Relaxed structures from a DFT study of these cases:
- tricarbonyl(trimethylenemethane)ruthenium adsorbed on a full inhibitor layer of acetic acid (bound by AcOH → C2H3O2* + ½ H2; 6.8 per nm²) on bare Co(0001)
- the reaction [C2H3O2]* + Ru(tmm)(CO)3 → [C2H3O2]Ru(tmm)(CO)2* + CO (Ru(tmm)(CO)3 = tricarbonyl(trimethylenemethane)ruthenium) at a full inhibitor layer of acetic acid (bound by AcOH → C2H3O2* + ½ H2; 6.8 per nm²) on bare Co(0001)
- the reaction Ru(tmm)(CO)3 → C7H5O3Ru* + H* (by C-H scission; Ru(tmm)(CO)3 = tricarbonyl(trimethylenemethane)ruthenium) at a full inhibitor layer of acetic acid (bound by AcOH → C2H3O2* + ½ H2; 6.8 per nm²) on bare Co(0001)
- the reaction Ru(tmm)(CO)3 → Ru(tmm)(CO)2* + CO* (Ru(tmm)(CO)3 = tricarbonyl(trimethylenemethane)ruthenium) at a full inhibitor layer of acetic acid (bound by AcOH → C2H3O2* + ½ H2; 6.8 per nm²) on bare Co(0001)
- tricarbonyl(trimethylenemethane)ruthenium adsorbed on a full inhibitor layer of acetic acid (bound by AcOH → C2H3O2* + ½ H2; 6.8 per nm²), less one molecule per cell, on bare Co(0001)
- the reaction Ru(tmm)(CO)3 → C7H5O3Ru* + H* (by C-H scission; Ru(tmm)(CO)3 = tricarbonyl(trimethylenemethane)ruthenium) at a full inhibitor layer of acetic acid (bound by AcOH → C2H3O2* + ½ H2; 6.8 per nm²), less one molecule per cell, on bare Co(0001)
- the reaction Ru(tmm)(CO)3 → Ru(tmm)(CO)2* + CO* (Ru(tmm)(CO)3 = tricarbonyl(trimethylenemethane)ruthenium) at a full inhibitor layer of acetic acid (bound by AcOH → C2H3O2* + ½ H2; 6.8 per nm²), less one molecule per cell, on bare Co(0001)
- the reaction [C2H3O2]* + Ru(tmm)(CO)3 → [C2H3O2]Ru(tmm)(CO)2* + CO (Ru(tmm)(CO)3 = tricarbonyl(trimethylenemethane)ruthenium) at a full inhibitor layer of acetic acid (bound by AcOH → C2H3O2* + ½ H2; 6.8 per nm²), less one molecule per cell, on bare Co(0001)

They can include metastable forms and reference structures, such as a clean host or a free molecule. Learned potentials proposed many of the starting structures, and made any amorphous part.

A slab (C20Co112H30O20, net moment 203 μB), relaxed in r2SCAN+rVV10 with the first 56 atoms held:
182
Lattice="13.0347 0 0 -6.5174 11.2884 0 0 0 25" pbc="T T F"
Co 3.724 0.537 6
Co 10.242 0.537 6
Co -0.466 1.344 6
Co 6.052 1.344 6
Co 1.862 2.15 6
Co 8.38 2.15 6
Co 4.19 2.957 6
Co 10.707 2.957 6
Co 0 3.763 6
Co 6.517 3.763 6
Co 2.328 4.569 6
Co 8.845 4.569 6
Co -1.862 5.375 6
Co 4.655 5.375 6
Co 0.465 6.182 6
Co 6.983 6.182 6
Co -3.724 6.988 6
Co 2.793 6.988 6
Co -1.397 7.794 6
Co 5.121 7.794 6
Co 0.931 8.601 6
Co 7.448 8.601 6
Co -3.259 9.407 6
Co 3.259 9.407 6
Co -0.931 10.213 6
Co 5.586 10.213 6
Co -5.121 11.02 6
Co 1.397 11.02 6
Co 5.121 0.269 8.001
Co 11.638 0.269 8.001
Co 0.931 1.075 8.001
Co 7.448 1.075 8.001
Co 3.259 1.881 8.001
Co 9.776 1.881 8.001
Co -0.931 2.688 8.001
Co 5.586 2.688 8.001
Co 1.397 3.494 8.001
Co 7.914 3.494 8.001
Co 3.724 4.3 8.001
Co 10.242 4.3 8.001
Co -0.465 5.107 8.001
Co 6.052 5.107 8.001
Co 1.862 5.913 8.001
Co 8.38 5.913 8.001
Co -2.328 6.719 8.001
Co 4.19 6.719 8.001
Co 0 7.526 8.001
Co 6.517 7.526 8.001
Co -4.19 8.332 8.001
Co 2.328 8.332 8.001
Co -1.862 9.138 8.001
Co 4.655 9.138 8.001
Co 0.466 9.945 8.001
Co 6.983 9.945 8.001
Co -3.724 10.751 8.001
Co 2.793 10.751 8.001
Co 10.27 0.554 10.037
Co 10.715 2.982 10.048
Co 0.501 6.178 10.048
Co -3.72 6.984 10.049
Co -1.404 7.811 10.048
Co 0.938 8.601 9.992
Co 7.456 8.616 10.04
Co 3.287 9.4 10.012
Co -0.943 10.235 10.045
Co -5.101 11.029 10.026
Co 1.41 11.032 10.02
Co 3.737 0.568 10.126
Co 6.061 1.344 10.089
Co -0.478 1.354 10.066
Co 1.898 2.193 10.069
Co 8.371 2.158 10.078
Co 4.212 2.967 10.073
Co 0.011 3.762 10.072
Co 6.532 3.762 10.071
Co 2.338 4.571 10.085
Co 8.842 4.572 10.104
Co -1.855 5.378 10.065
Co 4.673 5.383 10.093
Co 6.993 6.206 10.09
Co 2.836 6.971 10.063
Co 5.14 7.793 10.073
Co -3.241 9.432 10.056
Co 5.577 10.218 10.101
Co 0.948 1.131 11.883
Co -0.013 7.547 11.911
Co 2.324 8.342 11.898
Co -4.167 8.351 11.94
Co 0.488 9.916 11.893
Co 2.817 10.723 11.886
Co 7.476 0.979 12.01
Co 9.794 1.859 11.96
Co -0.936 2.698 12.026
Co 5.62 2.68 12.022
Co 3.734 4.28 12.017
Co 10.274 4.321 12.016
Co 6.094 5.065 12.018
Co -0.48 5.192 11.99
Co 1.896 5.978 12.018
Co -2.338 6.778 12.015
Co 6.55 7.629 12.007
Co 4.591 9.106 12.026
Co -1.812 9.178 12.011
Co 6.989 9.994 11.966
Co -3.753 10.723 12.009
Co 5.127 0.274 12.081
Co 11.709 0.269 12.133
Co 3.192 1.872 12.125
Co 8.001 3.407 12.08
Co 1.337 3.584 12.063
Co 8.364 5.865 12.059
Co 4.238 6.703 12.076
O 10.01 0.645 13.628
O 7.179 5.532 13.728
O -0.555 6.336 13.728
O -3.427 7.456 13.697
O 6.22 10.75 13.782
O 5.174 0.43 14.048
O 7.817 0.521 13.993
O 2.62 1.576 14.001
O -0.841 2.491 14.017
O 5.722 2.595 13.968
O 8.466 3.165 14.03
O 0.988 3.773 14.014
O 3.692 4.329 13.96
O 10.214 4.554 13.998
O 1.657 6.447 13.978
O 4.342 6.463 14.045
O 6.797 7.701 14.028
O -1.795 8.947 14.023
O 4.556 9.287 14.037
O -3.986 10.633 13.984
C 8.989 0.458 14.399
C 0.499 6.563 14.427
C 6.965 6.559 14.481
C -2.689 8.204 14.455
C 5.477 9.981 14.502
C 2.554 0.451 14.578
C 5.516 1.519 14.586
C 0.078 3.131 14.598
C 9.371 3.834 14.596
C 3.937 5.392 14.58
C 9.256 0.095 15.825
C 0.301 7.056 15.827
H 0.008 8.108 15.758
C -2.98 8.138 15.921
H 2.843 10.296 15.868
C 6.976 6.293 15.952
C 5.785 9.937 15.967
C 2.494 0.444 16.08
C 5.7 1.563 16.077
C 0.064 3.167 16.103
C 9.484 3.726 16.094
H 6.504 5.331 16.147
C 3.713 5.361 16.068
H -4.006 8.478 16.075
H 6.778 9.497 16.071
H 10.187 0.54 16.168
H 2.669 5.093 16.232
H 6.632 2.087 16.29
H 10.142 2.884 16.319
H 8.014 6.221 16.28
H -0.512 6.516 16.312
H -2.912 7.103 16.26
H -0.58 3.991 16.42
H 1.221 6.976 16.399
H 5.818 10.946 16.378
H -4.96 11.282 16.406
H 8.42 0.394 16.452
H 5.72 0.56 16.499
H 2.573 1.452 16.476
H 4.884 2.134 16.524
H -0.349 2.242 16.506
H 1.067 3.338 16.489
H 8.512 3.539 16.547
H 4.326 4.579 16.519
H 9.939 4.623 16.511
H 3.93 6.325 16.523
H 6.478 7.09 16.498
H -2.293 8.767 16.481
H 5.057 9.329 16.498
H -3.207 11.117 16.459

A slab (C20Co112H30O20, net moment 203 μB), relaxed in r2SCAN+rVV10 with the first 56 atoms held:
182
Lattice="13.0347 0 0 -6.5174 11.2884 0 0 0 25" pbc="T T F"
Co 3.724 0.537 6
Co 10.242 0.537 6
Co -0.466 1.344 6
Co 6.052 1.344 6
Co 1.862 2.15 6
Co 8.38 2.15 6
Co 4.19 2.957 6
Co 10.707 2.957 6
Co 0 3.763 6
Co 6.517 3.763 6
Co 2.328 4.569 6
Co 8.845 4.569 6
Co -1.862 5.375 6
Co 4.655 5.375 6
Co 0.465 6.182 6
Co 6.983 6.182 6
Co -3.724 6.988 6
Co 2.793 6.988 6
Co -1.397 7.794 6
Co 5.121 7.794 6
Co 0.931 8.601 6
Co 7.448 8.601 6
Co -3.259 9.407 6
Co 3.259 9.407 6
Co -0.931 10.213 6
Co 5.586 10.213 6
Co -5.121 11.02 6
Co 1.397 11.02 6
Co 5.121 0.269 8.001
Co 11.638 0.269 8.001
Co 0.931 1.075 8.001
Co 7.448 1.075 8.001
Co 3.259 1.881 8.001
Co 9.776 1.881 8.001
Co -0.931 2.688 8.001
Co 5.586 2.688 8.001
Co 1.397 3.494 8.001
Co 7.914 3.494 8.001
Co 3.724 4.3 8.001
Co 10.242 4.3 8.001
Co -0.465 5.107 8.001
Co 6.052 5.107 8.001
Co 1.862 5.913 8.001
Co 8.38 5.913 8.001
Co -2.328 6.719 8.001
Co 4.19 6.719 8.001
Co 0 7.526 8.001
Co 6.517 7.526 8.001
Co -4.19 8.332 8.001
Co 2.328 8.332 8.001
Co -1.862 9.138 8.001
Co 4.655 9.138 8.001
Co 0.466 9.945 8.001
Co 6.983 9.945 8.001
Co -3.724 10.751 8.001
Co 2.793 10.751 8.001
Co 3.73 0.535 10.049
Co 4.202 2.979 10.048
Co 2.349 4.572 10.034
Co -1.862 5.37 10.044
Co 0.46 6.2 10.041
Co 7.012 6.195 10.031
Co -3.718 6.986 10.03
Co 5.105 7.805 10.039
Co 7.458 8.632 10.032
Co 1.44 11.023 10.039
Co 10.265 0.552 10.088
Co -0.457 1.344 10.085
Co 6.038 1.342 10.052
Co 1.865 2.155 10.051
Co 8.377 2.172 10.058
Co 10.718 2.972 10.064
Co 6.541 3.746 10.064
Co -0.003 3.761 10.065
Co 4.665 5.385 10.068
Co 2.821 7.021 10.07
Co -1.376 7.813 10.054
Co 0.955 8.6 10.073
Co -3.242 9.421 10.052
Co 3.267 9.42 10.095
Co -0.927 10.216 10.059
Co 5.584 10.232 10.096
Co -5.128 11.048 10.09
Co 8.852 4.563 10.157
Co 7.405 1.038 11.917
Co 6.085 5.11 11.933
Co 1.885 5.939 11.88
Co -2.3 6.724 11.948
Co 6.512 7.545 11.88
Co -4.146 8.275 11.949
Co 0.965 1.145 12.038
Co 3.272 1.886 11.952
Co 9.76 1.915 11.977
Co -0.957 2.666 12.012
Co 5.61 2.712 11.98
Co 1.408 3.545 11.961
Co 3.717 4.285 12.027
Co 10.292 4.357 12.047
Co -0.422 5.124 11.992
Co 0.002 7.531 12.029
Co 4.696 9.115 12.024
Co -1.852 9.164 12.004
Co 7.037 9.895 12.047
Co 0.44 9.977 11.951
Co -3.756 10.687 11.993
Co 2.819 10.765 12.038
Co 5.088 0.32 12.071
Co 11.66 0.263 12.086
Co 8.346 5.912 12.095
Co 4.209 6.682 12.056
Co 2.314 8.342 12.073
Co 7.947 3.473 12.239
O 7.335 5.008 13.579
O 0.596 4.477 13.699
O -3.301 7.373 13.688
O 0.359 11.141 13.665
O 4.087 1.012 13.766
O 8.953 2.478 13.819
O -4.845 10.185 13.763
O 5.662 2.58 13.978
O -0.791 2.762 13.993
O 3.511 4.303 14.023
O 4.18 6.43 14.006
O 0.06 7.352 14.006
O 2.111 8.238 14.044
O 4.958 9.123 13.962
O -2.019 9.167 14.042
O 2.541 10.92 14.036
O 11.719 0.053 14.063
O 1.278 1.073 14.053
O 10.118 4.362 14.086
C -0.001 3.605 14.443
C 1.39 11.118 14.449
C 4.81 1.82 14.47
C 9.634 3.305 14.543
C -2.641 8.178 14.463
C -4.974 11.238 14.506
C 3.857 5.369 14.605
C 1.096 7.754 14.607
C 5.029 10.215 14.595
H 7.714 7.382 14.66
H 5.998 7.064 14.844
C 7.216 5.309 14.888
C 6.991 6.763 15.189
O 7.271 4.451 15.741
C 7.63 0.082 15.895
C 4.573 1.83 15.946
H 10.425 1.973 15.947
C 0.323 3.637 15.901
C -2.651 7.83 15.917
H 7.285 1.115 15.986
C 9.858 2.908 15.964
H 1.408 3.573 16.004
H -2.188 6.846 16.023
C -4.754 11.018 15.969
H 3.544 2.155 16.119
C 3.944 5.378 16.107
C 1.125 7.616 16.107
C 4.875 10.125 16.088
H -3.705 10.752 16.112
H 0.307 10.716 16.232
H 4.675 0.821 16.346
H 0 4.59 16.325
H 7.062 6.918 16.266
H -3.677 7.745 16.274
H 3.823 9.908 16.285
H -5.353 10.171 16.305
H 5.267 2.51 16.435
H 8.899 2.739 16.449
H -0.158 2.812 16.42
H 4.914 4.962 16.394
H 1.28 6.563 16.353
H 1.522 0.619 16.546
H 10.412 3.678 16.496
H 3.169 4.755 16.549
H 3.877 6.397 16.482
H 0.171 7.918 16.536
H 1.94 8.198 16.533
H -2.107 8.571 16.498
H 5.456 9.289 16.478
H 2.004 11.232 16.5
H 5.155 11.056 16.578

A slab (C27Co112H36O23Ru, net moment 203 μB), relaxed in r2SCAN+rVV10 with the first 56 atoms held:
199
Lattice="13.0347 0 0 -6.5174 11.2884 0 0 0 30" pbc="T T F"
Co 3.724 0.537 6
Co 10.242 0.537 6
Co -0.466 1.344 6
Co 6.052 1.344 6
Co 1.862 2.15 6
Co 8.38 2.15 6
Co 4.19 2.957 6
Co 10.707 2.957 6
Co 0 3.763 6
Co 6.517 3.763 6
Co 2.328 4.569 6
Co 8.845 4.569 6
Co -1.862 5.375 6
Co 4.655 5.375 6
Co 0.465 6.182 6
Co 6.983 6.182 6
Co -3.724 6.988 6
Co 2.793 6.988 6
Co -1.397 7.794 6
Co 5.121 7.794 6
Co 0.931 8.601 6
Co 7.448 8.601 6
Co -3.259 9.407 6
Co 3.259 9.407 6
Co -0.931 10.213 6
Co 5.586 10.213 6
Co -5.121 11.02 6
Co 1.397 11.02 6
Co 5.121 0.269 8.001
Co 11.638 0.269 8.001
Co 0.931 1.075 8.001
Co 7.448 1.075 8.001
Co 3.259 1.881 8.001
Co 9.776 1.881 8.001
Co -0.931 2.688 8.001
Co 5.586 2.688 8.001
Co 1.397 3.494 8.001
Co 7.914 3.494 8.001
Co 3.724 4.3 8.001
Co 10.242 4.3 8.001
Co -0.465 5.107 8.001
Co 6.052 5.107 8.001
Co 1.862 5.913 8.001
Co 8.38 5.913 8.001
Co -2.328 6.719 8.001
Co 4.19 6.719 8.001
Co 0 7.526 8.001
Co 6.517 7.526 8.001
Co -4.19 8.332 8.001
Co 2.328 8.332 8.001
Co -1.862 9.138 8.001
Co 4.655 9.138 8.001
Co 0.466 9.945 8.001
Co 6.983 9.945 8.001
Co -3.724 10.751 8.001
Co 2.793 10.751 8.001
Co 1.872 2.165 10.038
Co 8.382 2.178 10.03
Co 4.206 2.963 10.041
Co 2.338 4.56 10.042
Co 0.456 6.209 10.035
Co -3.696 6.975 10.032
Co 2.814 7.014 10.037
Co 5.115 7.812 10.029
Co 7.469 8.612 9.991
Co -3.228 9.438 10.036
Co -5.102 11.036 10.029
Co 3.746 0.534 10.098
Co 10.251 0.541 10.069
Co 6.037 1.345 10.052
Co -0.476 1.35 10.056
Co 10.73 2.981 10.061
Co -0.002 3.761 10.08
Co 6.535 3.769 10.139
Co 8.867 4.555 10.116
Co -1.859 5.393 10.068
Co 4.67 5.357 10.063
Co 6.981 6.173 10.062
Co -1.387 7.807 10.1
Co 0.944 8.614 10.112
Co 3.259 9.423 10.087
Co -0.906 10.222 10.084
Co 5.568 10.228 10.062
Co 1.417 11.012 10.071
Co 0.951 1.096 11.927
Co 7.44 1.097 11.885
Co 9.781 1.881 11.94
Co 1.897 5.94 11.869
Co 6.554 7.593 11.88
Co -4.183 8.327 11.881
Co 6.997 9.957 11.891
Co 3.221 1.866 11.992
Co -0.939 2.636 12.029
Co 5.577 2.717 12.013
Co 1.385 3.571 12.044
Co 3.694 4.269 11.994
Co 10.308 4.325 12.043
Co -0.439 5.139 11.977
Co 8.376 5.931 11.967
Co 4.249 6.71 11.956
Co 0.017 7.531 12.044
Co 4.686 9.108 12.015
Co -1.863 9.171 12.018
Co -3.762 10.714 12.014
Co 5.106 0.338 12.09
Co 11.687 0.257 12.068
Co -2.362 6.739 12.08
Co 2.373 8.284 12.064
Co 0.474 9.991 12.067
Co 2.82 10.755 12.055
Co 7.95 3.532 12.193
Co 6.089 5.179 12.179
O 2.064 1.691 13.712
O 8.817 2.395 13.707
O 0.564 4.493 13.692
O 7.588 5.088 13.668
O 4.953 6.053 13.762
O -1.995 9.131 13.932
O -0.662 2.668 14.034
O 5.749 2.749 13.965
O 3.461 4.42 14.019
O -2.633 6.991 14.031
O 0.174 7.333 14.004
O 2.352 7.834 14.012
O 4.994 9.058 13.956
O 0.588 10.216 14.016
O -4.212 10.776 13.997
O 2.726 10.86 14.028
O 5.569 11.22 14
O 4.946 0.665 14.052
O 10.17 4.134 14.058
H 7.477 7.554 14.124
C 2.086 0.627 14.45
C 9.607 3.101 14.463
C -0.021 3.638 14.471
C 4.196 5.306 14.495
C 5.323 1.736 14.594
C 1.27 7.52 14.591
C -2.316 8.096 14.566
C 5.293 10.121 14.565
C 1.636 10.593 14.605
C 7.574 5.545 14.895
C 7.459 7.023 15.08
H 6.523 7.253 15.59
H 10.281 1.576 15.717
H 8.285 7.368 15.695
C 9.837 2.568 15.832
C 1.77 0.811 15.897
C 0.113 3.894 15.933
O 7.643 4.764 15.859
H 0.685 0.918 15.971
C 4.265 5.547 15.965
C 5.249 1.869 16.085
C 1.309 7.324 16.081
C -2.351 8.231 16.06
C 5.376 10.048 16.063
C 1.553 10.784 16.094
H 1.166 4.054 16.169
H -0.43 4.812 16.169
H 4.147 6.614 16.157
H 7.81 0.54 16.28
H 2.223 1.725 16.275
H 4.36 2.458 16.328
H 8.884 2.475 16.348
H 5.254 5.254 16.326
H 1.579 6.287 16.28
H -3.254 8.777 16.345
H 6.111 2.439 16.429
H 10.493 3.221 16.397
H -1.506 8.842 16.377
H 4.692 9.286 16.436
H 6.389 9.756 16.352
H -0.288 3.074 16.522
H 3.509 4.975 16.497
H 0.33 7.503 16.52
H 2.063 7.962 16.536
H 0.768 10.161 16.517
H 5.157 11.014 16.514
H -4.425 11.236 16.476
H 5.18 0.9 16.575
H -2.341 7.262 16.551
H 2.511 10.589 16.572
C 9.796 5.274 18.003
H 7.338 2.334 18.104
Ru 7.928 5.174 18.052
O -2.091 5.299 18.139
C 7.644 7.023 18.113
H 5.366 3.846 18.165
O 7.501 8.155 18.299
O -2.297 10.579 18.58
C 7.845 3.023 18.77
C 5.914 4.494 18.839
H 8.771 2.668 19.204
H 5.339 5.269 19.331
C 7.065 3.968 19.497
C -2.719 10.33 19.595
C 7.844 4.953 20.2
H 8.777 4.644 20.656
H 7.324 5.756 20.709

A slab (C26Co112H36O22Ru, net moment 203 μB), relaxed in r2SCAN+rVV10 with the first 56 atoms held:
197
Lattice="13.0347 0 0 -6.5174 11.2884 0 0 0 30" pbc="T T F"
Co 3.724 0.537 6
Co 10.242 0.537 6
Co -0.466 1.344 6
Co 6.052 1.344 6
Co 1.862 2.15 6
Co 8.38 2.15 6
Co 4.19 2.957 6
Co 10.707 2.957 6
Co 0 3.763 6
Co 6.517 3.763 6
Co 2.328 4.569 6
Co 8.845 4.569 6
Co -1.862 5.375 6
Co 4.655 5.375 6
Co 0.465 6.182 6
Co 6.983 6.182 6
Co -3.724 6.988 6
Co 2.793 6.988 6
Co -1.397 7.794 6
Co 5.121 7.794 6
Co 0.931 8.601 6
Co 7.448 8.601 6
Co -3.259 9.407 6
Co 3.259 9.407 6
Co -0.931 10.213 6
Co 5.586 10.213 6
Co -5.121 11.02 6
Co 1.397 11.02 6
Co 5.121 0.269 8.001
Co 11.638 0.269 8.001
Co 0.931 1.075 8.001
Co 7.448 1.075 8.001
Co 3.259 1.881 8.001
Co 9.776 1.881 8.001
Co -0.931 2.688 8.001
Co 5.586 2.688 8.001
Co 1.397 3.494 8.001
Co 7.914 3.494 8.001
Co 3.724 4.3 8.001
Co 10.242 4.3 8.001
Co -0.465 5.107 8.001
Co 6.052 5.107 8.001
Co 1.862 5.913 8.001
Co 8.38 5.913 8.001
Co -2.328 6.719 8.001
Co 4.19 6.719 8.001
Co 0 7.526 8.001
Co 6.517 7.526 8.001
Co -4.19 8.332 8.001
Co 2.328 8.332 8.001
Co -1.862 9.138 8.001
Co 4.655 9.138 8.001
Co 0.466 9.945 8.001
Co 6.983 9.945 8.001
Co -3.724 10.751 8.001
Co 2.793 10.751 8.001
Co 1.87 2.165 10.04
Co 8.383 2.177 10.03
Co 4.206 2.964 10.041
Co 2.337 4.56 10.042
Co 0.456 6.21 10.035
Co -3.697 6.974 10.034
Co 2.813 7.013 10.037
Co 5.116 7.811 10.03
Co 7.469 8.613 9.992
Co -3.228 9.439 10.038
Co -5.102 11.036 10.031
Co 3.745 0.535 10.096
Co 10.251 0.542 10.067
Co -0.476 1.349 10.058
Co 6.038 1.347 10.051
Co 10.73 2.981 10.061
Co -0.002 3.761 10.081
Co 6.536 3.769 10.139
Co 8.867 4.555 10.115
Co -1.859 5.394 10.068
Co 4.669 5.358 10.06
Co 6.981 6.173 10.06
Co -1.388 7.808 10.1
Co 0.942 8.614 10.113
Co 3.259 9.423 10.088
Co -0.906 10.223 10.085
Co 5.569 10.227 10.062
Co 1.417 11.012 10.072
Co 0.951 1.095 11.931
Co 7.442 1.096 11.886
Co 9.781 1.878 11.939
Co 1.897 5.94 11.869
Co 6.556 7.591 11.881
Co -4.184 8.329 11.883
Co 6.996 9.958 11.894
Co 3.224 1.866 11.986
Co -0.942 2.635 12.029
Co 5.577 2.718 12.012
Co 1.384 3.572 12.047
Co 3.692 4.271 11.994
Co 10.307 4.326 12.042
Co -0.441 5.139 11.979
Co 8.374 5.932 11.967
Co 4.249 6.71 11.959
Co 0.016 7.53 12.044
Co 4.687 9.107 12.017
Co -1.861 9.172 12.019
Co -3.761 10.715 12.016
Co 5.106 0.337 12.086
Co 11.687 0.256 12.067
Co -2.363 6.742 12.082
Co 2.373 8.283 12.064
Co 0.478 9.991 12.07
Co 2.824 10.757 12.056
Co 7.95 3.531 12.192
Co 6.089 5.177 12.169
O 2.055 1.691 13.704
O 8.815 2.397 13.707
O 0.558 4.489 13.696
O 7.584 5.085 13.667
O 4.949 6.06 13.764
O -1.989 9.135 13.933
O 4.95 0.662 14.047
O -0.669 2.665 14.036
O 5.748 2.748 13.963
O 3.46 4.423 14.017
O -2.631 6.995 14.033
O 0.173 7.332 14.002
O 2.351 7.832 14.012
O 4.991 9.054 13.962
O 0.598 10.218 14.02
O -4.204 10.78 14.003
O 2.737 10.86 14.031
O 5.595 11.209 13.992
O 10.167 4.137 14.058
H 7.485 7.548 14.13
C 2.092 0.632 14.451
C 9.603 3.105 14.463
C -0.03 3.635 14.473
C 4.194 5.309 14.494
C 5.328 1.732 14.59
C 1.269 7.517 14.591
C -2.312 8.1 14.568
C 5.309 10.114 14.564
C 1.648 10.59 14.609
C 7.563 5.536 14.895
C 7.46 7.015 15.086
H 6.526 7.251 15.594
H 10.274 1.583 15.724
H 8.29 7.349 15.703
C 9.829 2.575 15.833
C 1.793 0.829 15.899
C 0.099 3.891 15.936
O 7.618 4.75 15.856
H 0.708 0.929 15.986
C 4.263 5.544 15.966
C 5.266 1.859 16.083
C 1.306 7.315 16.079
C -2.348 8.233 16.062
C 5.405 10.05 16.062
C 1.572 10.772 16.099
H 1.151 4.054 16.176
H -0.447 4.808 16.171
H 4.144 6.61 16.163
H 7.848 0.53 16.295
H 2.242 1.752 16.26
H 4.389 2.461 16.335
H 8.875 2.484 16.347
H 5.251 5.249 16.326
H 1.567 6.275 16.273
H -3.26 8.764 16.348
H 6.428 9.79 16.345
H 6.139 2.414 16.423
H 10.482 3.231 16.399
H -1.51 8.854 16.378
H 4.746 9.274 16.446
H -0.302 3.07 16.522
H 3.506 4.969 16.495
H 0.329 7.501 16.519
H 2.066 7.945 16.537
H 0.78 10.157 16.521
H 5.164 11.015 16.507
H -4.39 11.265 16.486
H 5.188 0.888 16.568
H -2.325 7.264 16.552
H 2.529 10.558 16.572
C 9.763 5.281 18.002
H 7.343 2.306 18.102
Ru 7.895 5.155 18.052
O -2.125 5.318 18.139
C 7.566 6.996 18.116
H 5.353 3.795 18.161
O 7.382 8.12 18.317
C 7.841 3.002 18.766
C 5.893 4.447 18.835
H 8.771 2.656 19.201
H 5.308 5.215 19.328
C 7.049 3.936 19.495
C 7.813 4.93 20.2
H 8.749 4.633 20.657
H 7.281 5.724 20.711
